Relaxed structures from a DFT study of C at the coincidence interface of Cu(111) with Ta-terminated WC-type TaN(0001)

They can include metastable forms and reference structures, such as a clean host or a free molecule. Learned potentials proposed many of the starting structures, and made any amorphous part.

A periodic cell (CCu84N27Ta36), relaxed in r2SCAN with the first 30 atoms held:
148
Lattice="7.5849 4.3791 0 -7.5849 4.3791 0 0 0 25.7241" pbc="T T T"
N 2.486 1.462 21.23
N -0.05 2.927 21.23
N 5.007 2.927 21.23
N -2.579 4.377 21.23
N 2.478 4.377 21.23
N 7.535 4.377 21.23
N -0.042 5.841 21.23
N 5.015 5.841 21.23
N 2.478 7.306 21.23
Ta -0.865 1.463 22.699
Ta -3.431 2.9 22.699
Ta 1.626 2.899 22.699
Ta -5.96 4.403 22.699
Ta -0.904 4.404 22.699
Ta 4.153 4.404 22.699
Ta -3.393 5.842 22.699
Ta 1.664 5.842 22.699
Ta -0.902 7.279 22.699
Cu -1.906 1.466 25.014
Cu 0.795 1.462 24.975
Cu -5.442 3.501 25.014
Cu -0.385 3.5 25.014
Cu 4.672 3.501 25.014
Cu -2.908 3.8 25.014
Cu 2.149 3.8 25.014
Cu -4.434 5.844 25.014
Cu -1.733 5.841 24.975
Cu 0.622 5.845 25.014
Cu 3.324 5.841 24.975
Cu -0.38 8.179 25.014
Cu 3.242 2.921 1.35
Cu 0.713 7.302 1.348
Cu -0.571 0.772 1.353
Cu -4.305 2.917 1.361
Cu -1.815 2.925 1.352
Cu 0.755 2.917 1.365
Cu -5.636 5.083 1.353
Cu -3.096 5.15 1.355
Cu -0.578 5.082 1.353
Cu 1.96 5.149 1.355
Cu 4.478 5.082 1.353
Cu -1.777 7.295 1.367
Cu -3.149 2.19 3.408
Cu -0.62 2.204 3.414
Cu 1.912 2.186 3.419
Cu -6.957 4.383 3.408
Cu -4.418 4.385 3.406
Cu -1.895 4.386 3.416
Cu 0.64 4.383 3.411
Cu 3.162 4.379 3.413
Cu 5.694 4.387 3.411
Cu -3.148 6.578 3.418
Cu -0.617 6.566 3.416
Cu 1.906 6.579 3.409
Cu -1.963 1.476 5.457
Cu 0.569 1.467 5.464
Cu 1.835 3.648 5.472
Cu -5.751 3.657 5.458
Cu -3.222 3.658 5.464
Cu -0.692 3.661 5.48
Cu 4.367 3.654 5.477
Cu -4.481 5.843 5.47
Cu -1.953 5.85 5.478
Cu 0.574 5.843 5.467
Cu 3.099 5.844 5.458
Cu -0.698 8.033 5.466
Cu -0.786 0.746 7.493
Cu -4.554 2.928 7.512
Cu -2.025 2.938 7.531
Cu 0.501 2.923 7.542
Cu 3.041 2.916 7.535
Cu -5.821 5.125 7.51
Cu -3.282 5.113 7.524
Cu -0.759 5.133 7.543
Cu 1.767 5.1 7.512
Cu 4.29 5.125 7.514
Cu 0.502 7.307 7.508
Cu -2.023 7.308 7.561
Cu -7.191 4.43 9.499
Cu 1.701 6.529 9.53
Cu -3.351 2.226 9.587
Cu -0.841 2.169 9.585
Cu 1.705 2.213 9.609
Cu -4.646 4.401 9.56
Cu -2.07 4.404 9.6
Cu 0.414 4.398 9.59
Cu 2.978 4.375 9.563
Cu 5.443 4.411 9.592
Cu -3.35 6.522 9.606
Cu -0.805 6.622 9.642
Cu -6.161 3.596 11.441
Cu -0.885 3.515 11.638
Cu 4.148 3.524 11.64
Cu -3.398 3.831 11.627
Cu 1.632 3.792 11.632
Cu 2.968 5.779 11.626
Cu 0.434 1.498 11.707
Cu 6.624 3.831 11.655
Cu -2.089 5.867 11.729
Cu -2.231 1.485 11.763
Cu 0.27 5.815 11.773
Cu -4.768 5.877 11.765
C -4.911 2.984 12.722
Ta -0.846 1.448 14.019
Ta 1.692 2.889 14.005
Ta -5.896 4.389 14.008
Ta -0.843 4.413 14.008
Ta 4.224 4.391 14.035
Ta -3.368 5.843 14.042
Ta 1.695 5.841 14.03
Ta -0.854 7.275 14.032
Ta -3.337 2.896 14.064
N 2.522 1.459 15.496
N -0.009 2.918 15.475
N 5.043 2.919 15.49
N -2.533 4.383 15.508
N 2.518 4.375 15.493
N -0.005 5.838 15.496
N 5.058 5.822 15.514
N 2.523 7.3 15.504
N -0.012 8.75 15.492
Ta -0.856 1.457 16.915
Ta -3.384 2.918 16.931
Ta 1.667 2.919 16.91
Ta -5.917 4.378 16.917
Ta -0.858 4.376 16.913
Ta 4.195 4.376 16.919
Ta -3.389 5.837 16.92
Ta 1.669 5.837 16.92
Ta -0.857 7.297 16.916
N 2.501 1.46 18.363
N -0.026 2.92 18.362
N 5.03 2.919 18.364
N -2.553 4.379 18.367
N 2.501 4.378 18.364
N 7.559 4.378 18.363
N -0.026 5.838 18.364
N 5.032 5.837 18.367
N 2.501 7.299 18.366
Ta -0.879 1.46 19.808
Ta -3.407 2.92 19.811
Ta 1.649 2.921 19.807
Ta -5.936 4.38 19.808
Ta -0.878 4.379 19.808
Ta 4.178 4.379 19.809
Ta -3.408 5.84 19.809
Ta 1.649 5.839 19.809
Ta -0.879 7.3 19.808

A periodic cell (CCu84N27Ta36), relaxed in r2SCAN with the first 30 atoms held:
148
Lattice="7.5849 4.3791 0 -7.5849 4.3791 0 0 0 25.7241" pbc="T T T"
N 2.486 1.462 21.23
N -0.05 2.927 21.23
N 5.007 2.927 21.23
N -2.579 4.377 21.23
N 2.478 4.377 21.23
N 7.535 4.377 21.23
N -0.042 5.841 21.23
N 5.015 5.841 21.23
N 2.478 7.306 21.23
Ta -0.865 1.463 22.699
Ta -3.431 2.9 22.699
Ta 1.626 2.899 22.699
Ta -5.96 4.403 22.699
Ta -0.904 4.404 22.699
Ta 4.153 4.404 22.699
Ta -3.393 5.842 22.699
Ta 1.664 5.842 22.699
Ta -0.902 7.279 22.699
Cu -1.906 1.466 25.014
Cu 0.795 1.462 24.975
Cu -5.442 3.501 25.014
Cu -0.385 3.5 25.014
Cu 4.672 3.501 25.014
Cu -2.908 3.8 25.014
Cu 2.149 3.8 25.014
Cu -4.434 5.844 25.014
Cu -1.733 5.841 24.975
Cu 0.622 5.845 25.014
Cu 3.324 5.841 24.975
Cu -0.38 8.179 25.014
Cu 3.324 2.922 1.349
Cu -0.484 0.771 1.358
Cu -4.22 2.915 1.358
Cu -1.733 2.922 1.355
Cu 0.836 2.914 1.36
Cu -5.549 5.079 1.361
Cu -0.494 5.079 1.359
Cu 2.043 5.148 1.36
Cu 4.562 5.08 1.36
Cu -3.011 5.15 1.36
Cu -1.692 7.297 1.361
Cu 0.795 7.301 1.352
Cu -2.993 2.185 3.421
Cu -0.465 2.198 3.421
Cu 2.067 2.184 3.418
Cu -6.798 4.38 3.415
Cu -4.257 4.38 3.415
Cu -1.741 4.379 3.422
Cu 0.792 4.379 3.416
Cu 3.313 4.377 3.419
Cu 5.851 4.386 3.416
Cu -2.993 6.58 3.418
Cu -0.464 6.564 3.415
Cu 2.064 6.577 3.414
Cu -1.729 1.467 5.482
Cu 0.799 1.458 5.473
Cu -2.994 3.648 5.484
Cu 2.056 3.646 5.478
Cu -5.523 3.653 5.467
Cu -0.472 3.651 5.483
Cu 4.587 3.657 5.478
Cu -4.253 5.841 5.476
Cu -1.73 5.843 5.473
Cu 0.799 5.84 5.466
Cu 3.323 5.839 5.473
Cu -0.471 8.03 5.468
Cu -0.465 0.724 7.528
Cu -4.267 2.924 7.528
Cu 0.785 2.909 7.539
Cu 3.326 2.922 7.537
Cu -5.511 5.116 7.53
Cu -2.977 5.107 7.539
Cu -0.459 5.117 7.527
Cu 2.061 5.1 7.53
Cu 4.587 5.128 7.538
Cu -1.739 7.308 7.53
Cu 0.798 7.301 7.52
Cu -1.73 2.923 7.566
Cu -0.488 2.132 9.617
Cu -3.035 2.241 9.617
Cu 2.044 2.216 9.596
Cu 0.797 4.348 9.583
Cu -6.743 4.388 9.572
Cu -4.23 4.398 9.585
Cu -1.668 4.392 9.616
Cu 3.356 4.385 9.595
Cu 5.826 4.398 9.584
Cu -3.006 6.543 9.596
Cu 2.048 6.529 9.572
Cu -0.494 6.605 9.572
Cu -5.34 3.567 11.6
Cu 0.634 5.722 11.598
Cu -0.484 8.228 11.598
Cu -1.909 1.475 11.698
Cu 0.812 1.475 11.719
Cu -0.391 3.488 11.698
Cu 4.65 3.515 11.683
Cu -2.89 3.797 11.698
Cu 2.151 3.769 11.682
Cu -1.749 5.847 11.719
Cu 3.33 5.822 11.719
Cu -4.407 5.857 11.682
C 0.797 7.297 12.726
Ta -0.883 1.496 14.027
Ta -3.392 2.9 14.027
Ta 1.624 2.9 14.018
Ta -5.946 4.427 14.022
Ta -0.923 4.37 14.027
Ta 4.153 4.406 14.018
Ta -3.392 5.841 14.018
Ta 1.677 5.818 14.024
Ta -0.929 7.28 14.022
N 2.491 1.471 15.497
N -0.049 2.929 15.495
N 4.996 2.927 15.497
N -2.581 4.377 15.496
N 2.483 4.368 15.497
N 7.537 4.38 15.478
N -0.046 5.843 15.477
N 5.015 5.839 15.495
N 2.479 7.302 15.478
Ta -0.889 1.461 16.917
Ta -3.42 2.922 16.917
Ta 1.639 2.922 16.915
Ta -5.945 4.383 16.912
Ta -0.89 4.383 16.917
Ta 4.167 4.38 16.915
Ta -3.419 5.842 16.915
Ta 1.638 5.839 16.912
Ta -0.892 7.302 16.911
N 2.482 1.462 18.36
N -0.048 2.923 18.363
N 5.009 2.922 18.36
N -2.576 4.381 18.363
N 2.481 4.381 18.361
N 7.538 4.38 18.358
N -0.047 5.843 18.358
N 5.01 5.841 18.363
N 2.48 7.301 18.358
Ta -0.89 1.462 19.808
Ta -3.418 2.922 19.808
Ta 1.638 2.922 19.808
Ta -5.946 4.381 19.806
Ta -0.89 4.381 19.808
Ta 4.167 4.381 19.808
Ta -3.419 5.841 19.808
Ta 1.638 5.841 19.807
Ta -0.89 7.301 19.807

A periodic cell (CCu84N27Ta36), relaxed in r2SCAN with the first 30 atoms held:
148
Lattice="7.5849 4.3791 0 -7.5849 4.3791 0 0 0 25.7241" pbc="T T T"
N 2.486 1.462 21.23
N -0.05 2.927 21.23
N 5.007 2.927 21.23
N -2.579 4.377 21.23
N 2.478 4.377 21.23
N 7.535 4.377 21.23
N -0.042 5.841 21.23
N 5.015 5.841 21.23
N 2.478 7.306 21.23
Ta -0.865 1.463 22.699
Ta -3.431 2.9 22.699
Ta 1.626 2.899 22.699
Ta -5.96 4.403 22.699
Ta -0.904 4.404 22.699
Ta 4.153 4.404 22.699
Ta -3.393 5.842 22.699
Ta 1.664 5.842 22.699
Ta -0.902 7.279 22.699
Cu -1.906 1.466 25.014
Cu 0.795 1.462 24.975
Cu -5.442 3.501 25.014
Cu -0.385 3.5 25.014
Cu 4.672 3.501 25.014
Cu -2.908 3.8 25.014
Cu 2.149 3.8 25.014
Cu -4.434 5.844 25.014
Cu -1.733 5.841 24.975
Cu 0.622 5.845 25.014
Cu 3.324 5.841 24.975
Cu -0.38 8.179 25.014
Cu -0.483 0.77 1.359
Cu -4.219 2.915 1.359
Cu -1.732 2.922 1.352
Cu 0.837 2.916 1.359
Cu 3.325 2.922 1.352
Cu -5.552 5.079 1.361
Cu -0.494 5.079 1.36
Cu 4.564 5.08 1.359
Cu -3.011 5.152 1.36
Cu 2.045 5.15 1.358
Cu -1.693 7.295 1.359
Cu 0.795 7.302 1.352
Cu -2.99 2.185 3.421
Cu -0.464 2.198 3.417
Cu 2.066 2.185 3.416
Cu -6.799 4.379 3.422
Cu -4.261 4.382 3.415
Cu -1.742 4.379 3.417
Cu 0.796 4.383 3.41
Cu 3.317 4.381 3.417
Cu 5.852 4.383 3.414
Cu -2.992 6.58 3.422
Cu -0.465 6.565 3.417
Cu 2.064 6.579 3.415
Cu -1.723 1.462 5.477
Cu 0.801 1.46 5.473
Cu -5.524 3.653 5.477
Cu -2.996 3.651 5.477
Cu -0.466 3.654 5.469
Cu 2.06 3.651 5.47
Cu 4.589 3.659 5.479
Cu -4.257 5.844 5.476
Cu -1.732 5.84 5.474
Cu 0.801 5.842 5.469
Cu 3.327 5.843 5.474
Cu -0.473 8.027 5.479
Cu -0.454 0.717 7.536
Cu -4.26 2.925 7.536
Cu -1.725 2.926 7.534
Cu 0.791 2.922 7.527
Cu 3.324 2.926 7.534
Cu -5.517 5.114 7.535
Cu -2.994 5.11 7.536
Cu -0.462 5.121 7.526
Cu 2.069 5.107 7.526
Cu 4.603 5.13 7.537
Cu -1.749 7.302 7.537
Cu 0.799 7.299 7.534
Cu -0.481 2.135 9.581
Cu -3.007 2.239 9.607
Cu 2.036 2.212 9.581
Cu -6.738 4.372 9.607
Cu -4.257 4.383 9.605
Cu -1.698 4.397 9.581
Cu 0.8 4.383 9.578
Cu 3.387 4.396 9.582
Cu 5.857 4.383 9.596
Cu -3.024 6.538 9.607
Cu 2.062 6.539 9.582
Cu -0.506 6.617 9.582
Cu -0.484 3.463 11.602
Cu 2.24 3.73 11.605
Cu 0.647 5.953 11.601
Cu -1.902 1.443 11.691
Cu 0.798 1.451 11.713
Cu -5.42 3.523 11.688
Cu 4.698 3.513 11.693
Cu -2.929 3.804 11.689
Cu -4.42 5.82 11.686
Cu -1.738 5.85 11.714
Cu 3.339 5.848 11.714
Cu -0.392 8.191 11.694
C 0.8 4.383 12.736
Ta -0.884 1.428 14.026
Ta -3.433 2.899 14.017
Ta 1.639 2.875 14.026
Ta -5.96 4.406 14.017
Ta -0.931 4.402 14.024
Ta 4.192 4.404 14.026
Ta -3.392 5.841 14.017
Ta 1.677 5.866 14.025
Ta -0.923 7.313 14.026
N 2.492 1.453 15.498
N -0.048 2.924 15.478
N 5.004 2.926 15.495
N -2.59 4.376 15.497
N 2.479 4.381 15.478
N 7.536 4.375 15.495
N -0.046 5.841 15.478
N 5.015 5.844 15.495
N 2.483 7.316 15.498
Ta -0.89 1.463 16.916
Ta -3.418 2.923 16.915
Ta 1.64 2.921 16.913
Ta -5.946 4.381 16.915
Ta -0.892 4.381 16.912
Ta 4.165 4.382 16.916
Ta -3.419 5.841 16.915
Ta 1.638 5.843 16.912
Ta -0.89 7.3 16.916
N 2.482 1.462 18.361
N -0.047 2.923 18.359
N 5.009 2.922 18.363
N -2.576 4.381 18.361
N 2.479 4.382 18.359
N 7.537 4.381 18.362
N -0.047 5.84 18.359
N 5.01 5.841 18.363
N 2.481 7.302 18.361
Ta -0.89 1.462 19.808
Ta -3.418 2.922 19.808
Ta 1.638 2.922 19.807
Ta -5.947 4.381 19.808
Ta -0.89 4.381 19.807
Ta 4.167 4.381 19.808
Ta -3.419 5.841 19.808
Ta 1.637 5.841 19.807
Ta -0.89 7.301 19.808

A periodic cell (CCu83N27Ta36), relaxed in r2SCAN with the first 30 atoms held:
147
Lattice="7.5849 4.3791 0 -7.5849 4.3791 0 0 0 25.7241" pbc="T T T"
N 2.486 1.462 21.23
N -0.05 2.927 21.23
N 5.007 2.927 21.23
N -2.579 4.377 21.23
N 2.478 4.377 21.23
N 7.535 4.377 21.23
N -0.042 5.841 21.23
N 5.015 5.841 21.23
N 2.478 7.306 21.23
Ta -0.865 1.463 22.699
Ta -3.431 2.9 22.699
Ta 1.626 2.899 22.699
Ta -5.96 4.403 22.699
Ta -0.904 4.404 22.699
Ta 4.153 4.404 22.699
Ta -3.393 5.842 22.699
Ta 1.664 5.842 22.699
Ta -0.902 7.279 22.699
Cu -1.906 1.466 25.014
Cu 0.795 1.462 24.975
Cu -5.442 3.501 25.014
Cu -0.385 3.5 25.014
Cu 4.672 3.501 25.014
Cu -2.908 3.8 25.014
Cu 2.149 3.8 25.014
Cu -4.434 5.844 25.014
Cu -1.733 5.841 24.975
Cu 0.622 5.845 25.014
Cu 3.324 5.841 24.975
Cu -0.38 8.179 25.014
Cu -0.526 0.729 1.369
Cu -4.261 2.874 1.369
Cu -1.769 2.883 1.359
Cu 0.797 2.871 1.371
Cu 3.286 2.881 1.361
Cu -5.589 5.039 1.362
Cu -0.531 5.039 1.36
Cu 4.524 5.039 1.361
Cu -3.05 5.105 1.372
Cu 2.005 5.106 1.369
Cu -1.733 7.251 1.369
Cu 0.756 7.261 1.359
Cu -3.062 2.109 3.426
Cu -0.537 2.121 3.437
Cu 1.994 2.105 3.438
Cu -6.872 4.305 3.43
Cu -4.334 4.308 3.431
Cu -1.808 4.303 3.433
Cu 0.725 4.304 3.428
Cu 3.244 4.302 3.433
Cu 5.775 4.303 3.425
Cu -3.067 6.5 3.436
Cu -0.537 6.484 3.43
Cu 1.991 6.503 3.427
Cu -1.836 1.35 5.489
Cu 0.693 1.349 5.504
Cu -5.631 3.547 5.487
Cu -3.097 3.541 5.489
Cu -0.563 3.54 5.502
Cu 1.96 3.535 5.502
Cu 4.483 3.539 5.505
Cu -4.358 5.732 5.513
Cu -1.835 5.728 5.495
Cu 0.698 5.731 5.486
Cu 3.221 5.733 5.484
Cu -0.58 7.916 5.488
Cu -4.398 2.786 7.541
Cu -0.591 4.975 7.545
Cu 1.925 4.963 7.546
Cu 4.447 4.976 7.547
Cu 0.659 7.165 7.543
Cu -0.614 0.578 7.553
Cu -1.855 2.778 7.553
Cu 0.669 2.765 7.581
Cu 3.193 2.773 7.592
Cu -5.652 4.971 7.563
Cu -3.119 4.955 7.577
Cu -1.871 7.143 7.572
Cu -0.636 1.972 9.633
Cu -3.153 2.056 9.591
Cu -6.937 4.218 9.6
Cu -4.443 4.196 9.636
Cu -1.824 4.225 9.617
Cu 0.634 4.173 9.62
Cu 3.142 4.216 9.615
Cu 5.625 4.196 9.607
Cu -0.612 6.396 9.632
Cu 1.878 6.375 9.582
Cu 1.892 2.025 9.688
Cu -3.177 6.352 9.664
Cu -3.077 3.608 11.626
Cu 3.194 5.776 11.626
Cu -0.705 7.931 11.582
Cu -2.04 1.234 11.728
Cu 0.58 1.182 11.749
Cu -0.595 3.28 11.728
Cu 4.149 3.312 11.727
Cu 0.563 5.468 11.74
Cu 1.81 7.69 11.701
Cu -4.608 5.519 11.767
Cu -1.883 5.722 11.76
C 2.473 4.353 12.637
Ta 1.655 2.945 13.91
Ta -0.864 1.491 14.013
Ta -3.41 2.929 14.039
Ta -5.927 4.418 14.015
Ta -0.894 4.417 14.03
Ta 4.187 4.431 14.038
Ta -3.385 5.856 14.035
Ta 1.68 5.867 14.038
Ta -0.879 7.284 14.001
N -0.033 0.021 15.474
N -2.555 1.486 15.502
N 2.502 1.483 15.474
N -5.089 2.946 15.502
N -0.036 2.948 15.472
N 5.024 2.941 15.493
N -2.566 4.395 15.488
N 2.495 4.396 15.481
N -0.03 5.856 15.495
Ta -0.875 1.477 16.907
Ta -3.407 2.936 16.917
Ta 1.649 2.935 16.892
Ta -5.936 4.398 16.907
Ta -0.876 4.395 16.91
Ta 4.18 4.395 16.917
Ta -3.409 5.858 16.911
Ta 1.649 5.856 16.918
Ta -0.877 7.317 16.907
N 2.487 1.475 18.355
N -0.036 2.932 18.354
N 5.018 2.932 18.361
N -2.568 4.392 18.36
N 2.487 4.388 18.357
N 7.545 4.391 18.358
N -0.04 5.852 18.361
N 5.019 5.851 18.361
N 2.488 7.312 18.361
Ta -0.886 1.467 19.804
Ta -3.414 2.927 19.807
Ta 1.643 2.927 19.802
Ta -5.942 4.387 19.805
Ta -0.886 4.386 19.805
Ta 4.171 4.386 19.806
Ta -3.415 5.846 19.805
Ta 1.642 5.846 19.806
Ta -0.885 7.306 19.805

A periodic cell (CCu83N27Ta36), relaxed in r2SCAN with the first 30 atoms held:
147
Lattice="7.5849 4.3791 0 -7.5849 4.3791 0 0 0 25.7241" pbc="T T T"
N 2.486 1.462 21.23
N -0.05 2.927 21.23
N 5.007 2.927 21.23
N -2.579 4.377 21.23
N 2.478 4.377 21.23
N 7.535 4.377 21.23
N -0.042 5.841 21.23
N 5.015 5.841 21.23
N 2.478 7.306 21.23
Ta -0.865 1.463 22.699
Ta -3.431 2.9 22.699
Ta 1.626 2.899 22.699
Ta -5.96 4.403 22.699
Ta -0.904 4.404 22.699
Ta 4.153 4.404 22.699
Ta -3.393 5.842 22.699
Ta 1.664 5.842 22.699
Ta -0.902 7.279 22.699
Cu -1.906 1.466 25.014
Cu 0.795 1.462 24.975
Cu -5.442 3.501 25.014
Cu -0.385 3.5 25.014
Cu 4.672 3.501 25.014
Cu -2.908 3.8 25.014
Cu 2.149 3.8 25.014
Cu -4.434 5.844 25.014
Cu -1.733 5.841 24.975
Cu 0.622 5.845 25.014
Cu 3.324 5.841 24.975
Cu -0.38 8.179 25.014
Cu -0.482 0.771 1.37
Cu -4.222 2.917 1.369
Cu -1.733 2.924 1.363
Cu 0.836 2.915 1.37
Cu 3.327 2.922 1.363
Cu -5.55 5.08 1.371
Cu -3.009 5.148 1.374
Cu -0.493 5.082 1.375
Cu 2.045 5.147 1.369
Cu 4.566 5.08 1.369
Cu -1.694 7.294 1.374
Cu 0.795 7.3 1.363
Cu -2.994 2.189 3.436
Cu -0.464 2.204 3.437
Cu 2.069 2.182 3.436
Cu -6.802 4.376 3.438
Cu -4.263 4.381 3.436
Cu -1.741 4.382 3.449
Cu 0.797 4.38 3.437
Cu 3.321 4.378 3.436
Cu 5.853 4.383 3.437
Cu -2.991 6.576 3.448
Cu -0.466 6.563 3.448
Cu 2.061 6.574 3.435
Cu -1.728 1.474 5.495
Cu 0.798 1.461 5.487
Cu -5.534 3.648 5.497
Cu 2.069 3.644 5.496
Cu -3.001 3.656 5.511
Cu -0.467 3.663 5.515
Cu 4.597 3.652 5.511
Cu -4.249 5.835 5.514
Cu -1.73 5.84 5.538
Cu 0.796 5.835 5.51
Cu 3.327 5.84 5.494
Cu -0.478 8.025 5.517
Cu -0.462 0.73 7.55
Cu 0.797 2.921 7.549
Cu -5.519 5.114 7.549
Cu -4.277 2.924 7.555
Cu -1.731 2.942 7.574
Cu 3.346 2.916 7.573
Cu -2.983 5.099 7.628
Cu -0.457 5.128 7.628
Cu 2.073 5.094 7.555
Cu 4.605 5.129 7.554
Cu -1.746 7.298 7.629
Cu 0.785 7.29 7.575
Cu -0.485 2.154 9.591
Cu 2.043 2.23 9.591
Cu -3.041 2.261 9.605
Cu 0.828 4.34 9.641
Cu -6.74 4.383 9.593
Cu -4.305 4.378 9.644
Cu 3.412 4.388 9.604
Cu 5.879 4.426 9.643
Cu 2.029 6.495 9.606
Cu -1.648 4.367 9.747
Cu -3.045 6.51 9.749
Cu -0.49 6.649 9.749
Cu -1.984 1.718 11.712
Cu -5.615 3.299 11.716
Cu 4.932 3.61 11.728
Cu 2.415 3.736 11.712
Cu -3.119 3.965 11.727
Cu 0.593 5.566 11.726
Cu 3.327 5.836 11.729
Cu 0.031 3.094 11.779
Cu 7.356 4.36 11.78
Cu -4.992 5.682 11.779
Cu -1.728 5.844 11.785
C 0.798 1.462 12.586
Ta -0.877 1.471 14.037
Ta -3.432 2.905 14.01
Ta 1.639 2.906 14.037
Ta -5.962 4.388 14.039
Ta -0.913 4.41 13.985
Ta 4.158 4.4 14.011
Ta -3.382 5.847 13.984
Ta 1.658 5.84 14.011
Ta -0.904 7.267 13.986
N 2.486 1.461 15.482
N -0.05 2.928 15.483
N 5.014 2.925 15.466
N -2.581 4.385 15.466
N 2.483 4.384 15.485
N 7.533 4.377 15.483
N -0.048 5.835 15.466
N 5.006 5.843 15.485
N 2.48 7.299 15.485
Ta -0.894 1.463 16.912
Ta -3.418 2.924 16.905
Ta 1.64 2.925 16.913
Ta -5.945 4.378 16.913
Ta -0.891 4.382 16.9
Ta 4.168 4.38 16.905
Ta -3.418 5.842 16.9
Ta 1.635 5.841 16.905
Ta -0.89 7.3 16.901
N 2.483 1.462 18.355
N -0.048 2.924 18.355
N 5.01 2.921 18.353
N -2.576 4.382 18.353
N 2.481 4.383 18.356
N 7.536 4.38 18.355
N -0.048 5.841 18.353
N 5.008 5.841 18.356
N 2.481 7.3 18.356
Ta -0.891 1.462 19.805
Ta -3.418 2.922 19.804
Ta 1.638 2.922 19.805
Ta -5.946 4.381 19.805
Ta -0.89 4.381 19.803
Ta 4.167 4.381 19.804
Ta -3.419 5.841 19.803
Ta 1.637 5.841 19.804
Ta -0.89 7.301 19.803

A periodic cell (CCu84N27Ta36), relaxed in r2SCAN with the first 30 atoms held:
148
Lattice="7.5849 4.3791 0 -7.5849 4.3791 0 0 0 25.7241" pbc="T T T"
N 2.486 1.462 21.23
N -0.05 2.927 21.23
N 5.007 2.927 21.23
N -2.579 4.377 21.23
N 2.478 4.377 21.23
N 7.535 4.377 21.23
N -0.042 5.841 21.23
N 5.015 5.841 21.23
N 2.478 7.306 21.23
Ta -0.865 1.463 22.699
Ta -3.431 2.9 22.699
Ta 1.626 2.899 22.699
Ta -5.96 4.403 22.699
Ta -0.904 4.404 22.699
Ta 4.153 4.404 22.699
Ta -3.393 5.842 22.699
Ta 1.664 5.842 22.699
Ta -0.902 7.279 22.699
Cu -1.906 1.466 25.014
Cu 0.795 1.462 24.975
Cu -5.442 3.501 25.014
Cu -0.385 3.5 25.014
Cu 4.672 3.501 25.014
Cu -2.908 3.8 25.014
Cu 2.149 3.8 25.014
Cu -4.434 5.844 25.014
Cu -1.733 5.841 24.975
Cu 0.622 5.845 25.014
Cu 3.324 5.841 24.975
Cu -0.38 8.179 25.014
Cu 3.244 2.91 1.349
Cu 4.478 5.068 1.349
Cu 0.713 7.29 1.347
Cu -0.568 0.756 1.353
Cu -4.303 2.902 1.363
Cu -1.815 2.909 1.35
Cu 0.755 2.902 1.364
Cu -5.633 5.069 1.352
Cu -3.097 5.137 1.355
Cu -0.577 5.066 1.353
Cu 1.96 5.134 1.356
Cu -1.774 7.28 1.363
Cu -3.147 2.161 3.415
Cu -0.617 2.174 3.409
Cu 1.916 2.163 3.416
Cu -6.951 4.357 3.408
Cu -4.416 4.359 3.409
Cu -1.896 4.354 3.412
Cu 0.642 4.358 3.414
Cu 3.162 4.357 3.41
Cu 5.696 4.36 3.402
Cu -0.616 6.538 3.411
Cu -3.147 6.553 3.416
Cu 1.906 6.556 3.408
Cu -1.952 1.431 5.458
Cu 0.579 1.43 5.461
Cu -5.746 3.623 5.468
Cu -3.224 3.616 5.473
Cu -0.69 3.613 5.465
Cu 1.842 3.617 5.475
Cu 4.367 3.623 5.464
Cu -4.477 5.809 5.475
Cu -1.952 5.803 5.463
Cu 0.575 5.808 5.468
Cu 3.091 5.813 5.458
Cu -0.69 7.995 5.456
Cu -0.757 0.686 7.497
Cu -4.559 2.881 7.539
Cu -2.023 2.876 7.526
Cu 0.511 2.874 7.529
Cu 3.051 2.883 7.54
Cu -5.812 5.08 7.524
Cu -3.283 5.064 7.53
Cu -0.755 5.058 7.51
Cu 1.764 5.063 7.532
Cu 4.278 5.094 7.492
Cu -2.021 7.252 7.508
Cu 0.511 7.255 7.519
Cu -7.135 4.332 9.549
Cu 5.429 4.356 9.492
Cu -0.817 6.499 9.548
Cu -0.828 2.1 9.564
Cu -3.351 2.174 9.611
Cu 1.729 2.175 9.6
Cu -4.64 4.348 9.587
Cu -2.069 4.328 9.578
Cu 0.415 4.327 9.592
Cu 2.981 4.351 9.579
Cu -3.333 6.482 9.606
Cu 1.701 6.482 9.604
Cu -1.064 8.01 11.428
Cu 0.462 1.5 11.633
Cu -5.945 3.458 11.638
Cu -0.912 3.461 11.639
Cu -3.418 3.754 11.625
Cu 1.646 3.757 11.638
Cu 4.109 3.463 11.653
Cu -2.089 5.757 11.717
Cu 2.97 5.802 11.721
Cu -2.248 1.404 11.751
Cu -4.744 5.794 11.767
Cu 0.292 5.753 11.753
C -7.458 4.318 12.732
Ta -0.837 1.46 14.033
Ta -3.371 2.885 14.005
Ta 1.691 2.906 14.039
Ta -0.837 4.409 14.006
Ta 4.196 4.402 14.032
Ta -3.375 5.85 14.022
Ta 1.687 5.833 14.039
Ta -0.846 7.289 14.007
Ta -5.87 4.403 14.066
N 2.527 1.478 15.516
N -0.012 2.926 15.495
N 5.042 2.929 15.492
N -2.539 4.383 15.476
N 2.512 4.382 15.491
N 7.576 4.381 15.506
N -0.008 5.843 15.496
N 5.048 5.841 15.497
N 2.523 7.297 15.507
Ta -0.861 1.464 16.922
Ta -3.388 2.924 16.913
Ta 1.665 2.924 16.92
Ta -5.914 4.382 16.932
Ta -0.863 4.382 16.911
Ta 4.197 4.383 16.916
Ta -3.386 5.843 16.916
Ta 1.666 5.843 16.919
Ta -0.862 7.302 16.918
N 2.503 1.464 18.368
N -0.028 2.924 18.365
N 5.03 2.923 18.363
N -2.555 4.382 18.363
N 2.501 4.382 18.364
N 7.556 4.382 18.367
N -0.028 5.842 18.363
N 5.029 5.843 18.364
N 2.503 7.301 18.367
Ta -0.88 1.463 19.809
Ta -3.407 2.922 19.808
Ta 1.649 2.923 19.81
Ta -5.936 4.381 19.811
Ta -0.88 4.382 19.807
Ta 4.177 4.382 19.808
Ta -3.408 5.841 19.809
Ta 1.648 5.841 19.809
Ta -0.879 7.301 19.809
